Relaxed crystal structures

CsPdF3 (I4/mcm), relaxed in r2SCAN+rVV10:
{"group": "I4/mcm", "cell": {"a": 6.413, "c": 8.286}, "sites": [["Cs", "4a", 0, 0, 0.25], ["Pd", "4d", 0, 0.5, 0], ["F", "4b", 0, 0.5, 0.25], ["F", "8h", 0.2184, 0.7184, 0]]}

HgPdF4 (I4/mcm), relaxed in r2SCAN+rVV10:
{"group": "I4/mcm", "cell": {"a": 5.554, "c": 10.563}, "sites": [["Hg", "4a", 0, 0, 0.25], ["Pd", "4d", 0, 0.5, 0], ["F", "16l", 0.1768, 0.6768, 0.1339]]}

PdPoF4 (C2), relaxed in r2SCAN+rVV10:
{"group": "C2", "cell": {"a": 10.013, "b": 5.35, "c": 6.748, "beta": 111.26}, "sites": [["Pd", "4c", 0.242, 0, 0.2935], ["Po", "2a", 0, 0.2436, 0], ["Po", "2b", 0, 0.7506, 0.5], ["F", "4c", 0.0518, 0.9259, 0.8255], ["F", "4c", 0.0787, 0.5112, 0.2815], ["F", "4c", 0.1431, 0.0761, 0.5135], ["F", "4c", 0.1799, 0.4154, 0.9387]]}

PdPoF4 (I4/mcm), no spin, relaxed in r2SCAN+rVV10:
{"group": "I4/mcm", "cell": {"a": 5.457, "c": 12.189}, "sites": [["Po", "4a", 0, 0, 0.25], ["Pd", "4d", 0, 0.5, 0], ["F", "16l", 0.176, 0.676, 0.1578]]}
